Relaxed surfaces of Hf3Zr6O (Cmc21)

Miller indices refer to the conventional cell with roughly a = 9.7 Å, b = 16.9 Å, c = 5.2 Å. A slab's termination, or an adsorbate's site, needn't be the most stable one. Unless it was free, the lattice is the bulk crystal's, which may come from another functional.

A (111) slab (18 Hf, 6 O and 36 Zr atoms), relaxed in r2SCAN with the first 20 atoms held:
60
Lattice="9.7377 0 0 4.8349 9.8597 0 0 0 27.5418" pbc="T T F"
O 4.897 0.954 11.887
Zr 3.258 2.423 12.487
Hf 6.48 2.426 12.477
Zr 9.739 2.429 12.466
Zr 9.737 6.938 12.723
Hf 12.996 6.949 12.725
Zr 6.479 6.959 12.727
Zr 1.638 0.01 13.937
Hf 4.874 0.042 13.934
Zr 8.136 0.014 13.919
Zr 4.862 4.544 14.179
Zr 8.133 4.557 14.178
Hf 11.364 4.558 14.181
Zr 4.875 7.498 15.386
Hf 8.111 7.493 15.399
Zr 11.342 7.491 15.398
O 4.841 9.777 15.532
Zr 3.265 2.172 15.628
Zr 6.504 2.154 15.623
Hf 9.767 2.155 15.655
O 9.744 8.558 7.707
Zr 8.086 9.707 8.154
Hf 11.351 9.658 8.213
Zr 4.835 9.756 8.211
Zr 6.468 4.092 8.48
Zr 9.758 4.053 8.477
Hf 3.253 4.071 8.556
Hf 9.705 7.267 9.398
Zr 6.447 7.23 9.534
Zr 12.996 7.228 9.54
Zr 4.871 1.826 9.825
Hf 1.606 1.883 9.897
Zr 8.161 1.895 9.898
Hf 8.114 4.864 10.921
Zr 11.314 4.866 10.949
Zr 4.888 4.81 10.969
O 4.845 7.056 11.125
Hf 4.865 9.293 11.243
Zr 8.132 9.285 11.225
Zr 11.315 9.26 11.247
O 4.899 3.633 16.27
Zr 3.28 5.151 16.874
Hf 6.461 5.165 16.851
Zr 9.733 5.224 16.869
Zr 9.75 9.585 17.131
Zr 6.45 9.634 17.161
Hf 13.019 9.644 17.163
Zr 1.701 2.746 18.332
Hf 4.885 2.75 18.317
Zr 8.084 2.761 18.304
Zr 4.859 7.235 18.55
Zr 8.12 7.196 18.567
Hf 11.379 7.213 18.551
Hf 3.313 0.425 19.573
Zr 6.484 0.408 19.609
Zr 9.766 0.491 19.724
O 9.743 2.609 19.734
Hf 9.79 4.731 19.885
Zr 3.292 4.889 19.901
Zr 6.452 4.874 19.858

A (021) slab (18 Hf, 6 O and 36 Zr atoms), relaxed in r2SCAN with the first 20 atoms held:
60
Lattice="9.7037 0 0 4.8519 9.8848 0 0 0 26.9651" pbc="T T F"
Zr 3.243 1.08 11.916
Zr 6.461 1.08 11.916
Zr 9.704 1.077 11.891
Zr 8.101 6.419 12.15
Zr 11.307 6.419 12.15
O 4.852 8.689 12.06
Zr 4.852 6.41 12.169
O 9.704 4.915 12.772
Hf 4.852 3.472 13.375
Hf 8.092 3.486 13.39
Hf 11.315 3.486 13.39
Hf 6.463 8.796 13.613
Hf 9.704 8.815 13.619
Hf 12.944 8.796 13.613
Zr 3.249 5.877 14.829
Zr 6.455 5.877 14.829
Zr 9.704 5.864 14.846
Zr 3.243 1.325 15.074
Zr 6.461 1.325 15.074
Zr 9.704 1.348 15.065
Zr 9.704 3.587 7.588
Zr 3.255 3.755 7.676
Zr 6.449 3.755 7.676
Zr 4.852 9.212 7.82
O 9.704 1.428 7.855
Zr 8.139 9.143 7.933
Zr 11.268 9.143 7.933
O 9.704 7.528 8.285
Hf 4.852 6.131 9.006
Hf 8.114 6.119 8.956
Hf 11.293 6.119 8.956
Hf 1.642 1.647 9.228
Hf 4.852 1.6 9.204
Hf 8.062 1.647 9.228
Zr 6.435 8.54 10.385
Zr 9.704 8.537 10.43
Zr 12.972 8.54 10.385
Zr 9.704 4.088 10.65
Zr 3.271 4.091 10.683
Zr 6.433 4.091 10.683
Zr 4.852 8.247 16.303
Zr 8.102 8.207 16.327
Zr 11.305 8.207 16.327
O 4.852 5.961 16.458
Zr 4.852 3.716 16.596
Zr 8.116 3.756 16.599
Zr 11.292 3.756 16.599
O 9.704 2.211 17.1
Hf 1.617 0.79 17.776
Hf 4.852 0.761 17.762
Hf 8.087 0.79 17.776
Hf 3.258 6.159 18
Hf 6.445 6.159 18
Hf 9.704 6.159 18.035
Zr 9.704 3.033 19.141
Zr 3.243 3.06 19.077
Zr 6.461 3.06 19.077
Zr 4.852 8.602 19.332
Zr 8.084 8.571 19.35
Zr 11.323 8.571 19.35

A (150) slab (24 Hf, 8 O and 48 Zr atoms), relaxed in r2SCAN with the first 30 atoms held:
80
Lattice="5.1409 0 0 0 25.6865 0 0 0 27.3995" pbc="T T F"
O 1.293 23.83 11.431
Zr 2.551 4.861 11.765
Zr 2.537 13.438 11.77
Hf 2.565 22.012 11.75
Zr 0.001 3.042 12.116
Hf 5.135 11.602 12.141
Zr 5.127 20.153 12.13
Zr 2.572 7.929 12.835
Zr 2.557 16.505 12.821
Hf 2.565 25.057 12.81
Zr 5.121 6.11 13.186
Hf 5.135 14.646 13.201
Zr 5.108 23.221 13.182
O 3.864 12.828 13.52
Hf 2.56 2.424 13.893
Zr 2.551 10.999 13.901
Zr 2.557 19.545 13.879
Zr 5.121 9.138 14.239
Hf 5.13 17.712 14.247
Zr 5.127 0.592 14.262
O 1.293 7.308 14.62
Hf 2.565 5.491 14.94
Zr 2.551 14.026 14.955
Zr 2.537 22.602 14.959
Zr 5.127 3.631 15.319
Zr 0.001 12.207 15.305
Hf 5.135 20.766 15.331
Hf 2.565 8.535 15.999
Zr 2.572 17.094 16.025
Zr 2.557 25.669 16.011
Zr 2.561 1.272 7.697
Hf 2.537 9.841 7.727
Zr 2.484 18.437 7.723
Zr 0.225 16.41 7.973
Hf 0.011 24.966 8.034
Zr 5.129 7.787 8.059
O 1.413 14.646 8.318
Zr 2.565 4.257 8.598
Hf 2.439 12.798 8.577
Zr 2.515 21.361 8.645
Hf 5.129 2.418 8.989
Zr 5.109 10.906 8.986
Zr 5.068 19.52 8.959
Hf 2.71 15.843 9.54
Zr 2.57 7.344 9.692
Zr 2.577 24.42 9.666
Zr 0.005 14.004 9.947
Hf 0.009 5.536 10.034
Zr 5.12 22.664 9.986
O 3.859 3.698 10.309
Zr 2.547 1.87 10.727
Zr 2.555 10.424 10.724
Hf 2.544 18.985 10.721
Zr 0.057 17.101 11.039
Zr 5.132 25.658 11.013
Hf 5.13 8.552 11.078
Zr 5.099 6.666 16.336
Zr 5.131 15.256 16.365
Hf 5.139 23.779 16.352
O 3.861 21.975 16.739
Zr 2.567 2.982 17.017
Hf 2.583 11.546 17.062
Zr 2.514 20.148 17.09
Hf 5.129 1.181 17.365
Zr 0.01 9.791 17.385
Zr 5.092 18.314 17.397
O 1.279 16.512 17.855
Hf 2.565 14.684 18.103
Zr 2.547 23.279 18.079
Zr 2.531 6.04 18.247
Hf 5.083 4.161 18.536
Zr 5.128 12.803 18.474
Zr 5.099 21.423 18.486
Zr 2.542 0.837 19.026
Zr 2.586 9.294 19.025
Hf 2.561 17.826 19.024
Hf 5.093 7.252 19.371
Zr 5.086 15.768 19.433
Zr 5.087 24.448 19.365
O 4.133 5.526 19.689
